Relaxed structures: P-3m1 HfS2(0001) on P-1 Te3SeO8(001)

8 cells of HfS2(0001) on 3 of Te3SeO8(001), with [1-540] along [110]; the film is strained by +2.8% and −0.4% in the plane and −0.6% along its normal. The learned potential PET-MAD placed the film on the substrate, for up to three pairs of terminations. DFT then relaxed up to 6 Å on each side of the interface, with the rest of the substrate held and the rest of the film rigid, and the same atoms of each slab alone.

The interface (32 Hf, 96 O, 64 S, 12 Se and 36 Te atoms), relaxed in r2SCAN+rVV10:
240
Lattice="7.1945 6.4616 0 -7.2652 6.4616 0 0 0 57.6" pbc="T T F"
O -5.467 7.445 6.842
O -0.647 7.445 6.842
O 4.173 7.445 6.842
Se -1.789 2.131 7.112
Se -4.235 8.593 7.112
Se 0.585 8.593 7.112
O -2.673 3.495 7.671
O 2.147 3.495 7.671
O -0.298 9.957 7.671
O -4.908 5.043 8.243
O -0.088 5.043 8.243
O 4.732 5.043 8.243
Te -6.501 6.082 8.2
Te -1.681 6.082 8.2
Te 3.139 6.082 8.2
O -1.019 1.571 8.515
O -3.465 8.032 8.515
O 1.355 8.032 8.515
Te -3.919 3.761 9.49
Te 0.901 3.761 9.49
Te -1.545 10.222 9.49
O -5.982 7.267 9.635
O -1.162 7.267 9.635
O 3.658 7.267 9.635
O -2.637 5.163 9.751
O 2.183 5.163 9.751
O -0.263 11.625 9.751
Te -4.441 7.464 10.844
Te 0.379 7.464 10.844
Te 5.199 7.464 10.844
O -2.482 2.853 10.892
O 2.338 2.853 10.892
O -0.107 9.314 10.892
O -4.779 4.709 11.062
O 0.04 4.709 11.062
O 4.86 4.709 11.062
O -5.572 6.943 12.313
O -0.752 6.943 12.313
O 4.068 6.943 12.313
O -0.581 2.311 12.436
O -3.027 8.773 12.436
O 1.793 8.773 12.436
Te -1.088 4.142 12.515
Te 3.732 4.142 12.515
Te 1.287 10.604 12.515
O -2.908 6.478 13.601
O 1.912 6.478 13.601
O 6.732 6.478 13.601
O -4.37 4.356 13.701
O 0.45 4.356 13.701
O -1.995 10.817 13.701
Te 0.82 1.391 13.87
Te -1.626 7.853 13.87
Te 3.194 7.853 13.87
O -2.06 3.561 14.827
O 2.76 3.561 14.827
O 0.315 10.023 14.827
Te -3.853 5.529 15.126
Te 0.967 5.529 15.126
Te 5.787 5.529 15.126
O -5.448 6.553 15.076
O -0.628 6.553 15.076
O 4.191 6.553 15.076
O -0.425 1.631 15.71
O -2.871 8.092 15.71
O 1.949 8.092 15.71
Se -1.323 3.005 16.261
Se -3.768 9.466 16.261
Se 1.052 9.466 16.261
O -0.074 4.161 16.505
O -2.519 10.622 16.505
O 2.301 10.622 16.505
O -2.829 5.749 18.014
O 1.991 5.749 18.014
O -0.454 12.21 18.014
Se -6.4 6.904 18.258
Se -1.58 6.904 18.258
Se 3.24 6.904 18.258
O -0.032 1.817 18.809
O -2.477 8.279 18.809
O 2.343 8.279 18.809
O -2.274 3.357 19.444
O 2.546 3.357 19.444
Te -3.87 4.381 19.393
Te 0.95 4.381 19.393
O 0.101 9.818 19.444
Te -1.495 10.842 19.393
O -5.663 6.348 19.693
O -0.843 6.348 19.693
O 3.977 6.348 19.693
Te -1.277 2.057 20.65
Te -3.722 8.518 20.65
Te 1.098 8.518 20.65
O -3.353 5.554 20.819
O 1.467 5.554 20.819
O -0.978 12.015 20.819
O 0.006 3.431 20.919
O -2.44 9.893 20.919
O 2.38 9.893 20.919
Te -1.815 5.767 22.005
Te 3.005 5.767 22.005
Te 0.56 12.229 22.005
O 0.124 1.137 22.084
O -2.321 7.598 22.084
O 2.499 7.598 22.084
O -2.15 2.966 22.207
O 2.67 2.966 22.207
O 0.224 9.428 22.207
O -2.943 5.221 23.461
O 1.881 5.217 23.459
O -0.565 11.681 23.461
O -5.217 7.044 23.593
O -0.391 7.046 23.584
O 4.431 7.05 23.587
Te 1.547 2.423 23.659
Te -0.903 8.885 23.659
Te 3.928 8.89 23.666
O -0.28 4.741 24.743
O 4.533 4.744 24.747
O -1.714 2.635 24.842
O -5.112 4.737 24.762
O -4.184 9.099 24.85
O 0.641 9.092 24.852
Te -3.823 6.113 25.034
Te 1.001 6.124 25.02
Te 5.82 6.123 25.021
O -1.881 8.344 25.907
O 2.965 8.346 25.94
O 0.568 1.88 25.996
O -2.841 4.8 26.241
O 1.975 4.815 26.245
O -0.474 11.275 26.243
Te -1.218 3.81 26.285
Te 3.586 3.813 26.287
Te 1.129 10.266 26.293
O -5.123 6.362 26.841
O -0.316 6.372 26.813
O 4.514 6.355 26.83
Se -1.169 7.764 27.337
Se 1.331 1.305 27.398
Se 3.707 7.772 27.354
O -2.172 2.378 27.583
O 2.63 2.398 27.614
O 0.109 8.862 27.609
S -2.677 3.588 30.446
S 0.941 3.589 30.407
S -4.474 6.786 30.413
S 6.354 6.802 30.405
S -2.681 10.035 30.393
S 0.932 10.037 30.435
S -0.862 6.79 30.459
S 2.728 6.803 30.457
Hf -0.855 2.483 31.826
Hf -6.293 5.717 31.836
Hf 4.556 5.711 31.831
Hf -4.502 8.942 31.796
Hf -0.882 8.952 31.843
Hf -2.677 5.713 31.873
Hf 0.942 5.706 31.878
Hf 2.73 8.956 31.873
S 0.967 1.403 33.238
S -4.49 4.639 33.284
S -0.865 4.611 33.278
S 2.764 4.601 33.253
S 4.552 7.848 33.26
S -2.701 7.875 33.252
S 0.919 7.861 33.278
S -0.902 11.091 33.258
S -2.673 3.524 36.271
S 0.942 3.524 36.271
S -4.498 6.755 36.271
S -0.883 6.755 36.271
S 2.732 6.755 36.271
S 6.347 6.755 36.271
S -2.708 9.986 36.271
S 0.907 9.986 36.271
Hf -0.859 2.438 37.687
Hf -6.299 5.669 37.687
Hf -2.684 5.669 37.687
Hf 0.931 5.669 37.687
Hf 4.546 5.669 37.687
Hf -4.509 8.9 37.687
Hf -0.894 8.9 37.687
Hf 2.72 8.9 37.687
S 0.951 1.349 39.103
S -4.49 4.58 39.103
S -0.875 4.58 39.103
S 2.74 4.58 39.103
S -2.7 7.811 39.103
S 0.915 7.811 39.103
S 4.53 7.811 39.103
S -0.91 11.041 39.103
S -2.673 3.524 42.12
S 0.942 3.524 42.12
S -4.498 6.755 42.12
S -0.883 6.755 42.12
S 2.732 6.755 42.12
S 6.347 6.755 42.12
S -2.708 9.986 42.12
S 0.907 9.986 42.12
Hf -0.859 2.438 43.536
Hf -6.299 5.669 43.536
Hf -2.684 5.669 43.536
Hf 0.931 5.669 43.536
Hf 4.546 5.669 43.536
Hf -4.509 8.9 43.536
Hf -0.894 8.9 43.536
Hf 2.72 8.9 43.536
S 0.951 1.349 44.952
S -4.49 4.58 44.952
S -0.875 4.58 44.952
S 2.74 4.58 44.952
S -2.7 7.811 44.952
S 0.915 7.811 44.952
S 4.53 7.811 44.952
S -0.91 11.041 44.952
S -2.685 3.485 47.961
S 0.93 3.485 47.961
S -4.51 6.716 47.961
S -0.895 6.716 47.961
S 2.72 6.716 47.961
S 6.335 6.716 47.961
S -2.72 9.947 47.961
S 0.895 9.947 47.961
Hf -0.873 2.392 49.377
Hf -6.313 5.623 49.377
Hf -2.698 5.623 49.377
Hf 0.917 5.623 49.377
Hf 4.532 5.623 49.377
Hf -4.523 8.853 49.377
Hf -0.908 8.853 49.377
Hf 2.707 8.853 49.377
S 0.94 1.304 50.792
S -4.5 4.535 50.792
S -0.885 4.535 50.792
S 2.73 4.535 50.792
S -2.71 7.765 50.792
S 0.905 7.765 50.792
S 4.52 7.765 50.792
S -0.92 10.996 50.792

The strained slab of P-3m1 HfS2(0001) alone (32 Hf and 64 S atoms), relaxed in r2SCAN+rVV10:
96
Lattice="7.1945 6.4616 0 -7.2652 6.4616 0 0 0 33.6" pbc="T T F"
S -2.661 3.575 6.626
S 0.954 3.575 6.626
S -4.486 6.807 6.625
S -0.871 6.807 6.626
S 2.744 6.806 6.625
S 6.358 6.806 6.625
S -2.697 10.037 6.625
S 0.919 10.037 6.626
Hf -0.852 2.481 8.041
Hf 2.762 2.482 8.041
Hf -6.29 5.712 8.038
Hf -2.676 5.711 8.041
Hf 0.939 5.713 8.041
Hf 4.553 5.711 8.042
Hf -0.889 8.944 8.042
Hf 2.728 8.942 8.042
S 0.961 1.395 9.455
S -4.48 4.626 9.455
S -0.864 4.626 9.455
S 2.75 4.626 9.456
S -2.69 7.856 9.454
S 0.925 7.857 9.456
S 4.541 7.856 9.456
S -0.899 11.088 9.455
S -2.671 3.531 12.454
S 0.944 3.531 12.454
S -4.496 6.761 12.454
S -0.881 6.761 12.454
S 2.734 6.761 12.454
S 6.349 6.761 12.454
S -2.706 9.992 12.454
S 0.909 9.992 12.454
Hf -0.857 2.445 13.871
Hf -6.297 5.676 13.871
Hf -2.682 5.676 13.871
Hf 0.933 5.676 13.871
Hf 4.548 5.676 13.871
Hf -4.507 8.906 13.871
Hf -0.892 8.906 13.871
Hf 2.723 8.906 13.871
S 0.953 1.356 15.287
S -4.487 4.586 15.287
S -0.872 4.586 15.287
S 2.743 4.586 15.287
S -2.697 7.817 15.287
S 0.917 7.817 15.287
S 4.532 7.817 15.287
S -0.908 11.048 15.287
S -2.671 3.531 18.303
S 0.944 3.531 18.303
S -4.496 6.761 18.303
S -0.881 6.761 18.303
S 2.734 6.761 18.303
S 6.349 6.761 18.303
S -2.706 9.992 18.303
S 0.909 9.992 18.303
Hf -0.857 2.445 19.72
Hf -6.297 5.676 19.72
Hf -2.682 5.676 19.72
Hf 0.933 5.676 19.72
Hf 4.548 5.676 19.72
Hf -4.507 8.906 19.72
Hf -0.892 8.906 19.72
Hf 2.723 8.906 19.72
S 0.953 1.356 21.136
S -4.487 4.586 21.136
S -0.872 4.586 21.136
S 2.743 4.586 21.136
S -2.697 7.817 21.136
S 0.917 7.817 21.136
S 4.532 7.817 21.136
S -0.908 11.048 21.136
S -2.682 3.492 24.145
S 0.933 3.492 24.145
S -4.507 6.723 24.145
S -0.893 6.723 24.145
S 2.722 6.723 24.145
S 6.337 6.723 24.145
S -2.718 9.954 24.145
S 0.897 9.953 24.145
Hf -0.87 2.398 25.56
Hf -6.31 5.629 25.56
Hf -2.695 5.629 25.56
Hf 0.919 5.629 25.56
Hf 4.534 5.629 25.56
Hf -4.521 8.86 25.56
Hf -0.906 8.86 25.56
Hf 2.709 8.86 25.56
S 0.943 1.31 26.975
S -4.497 4.541 26.975
S -0.883 4.541 26.975
S 2.732 4.541 26.975
S -2.708 7.772 26.975
S 0.907 7.772 26.975
S 4.522 7.772 26.975
S -0.918 11.003 26.975
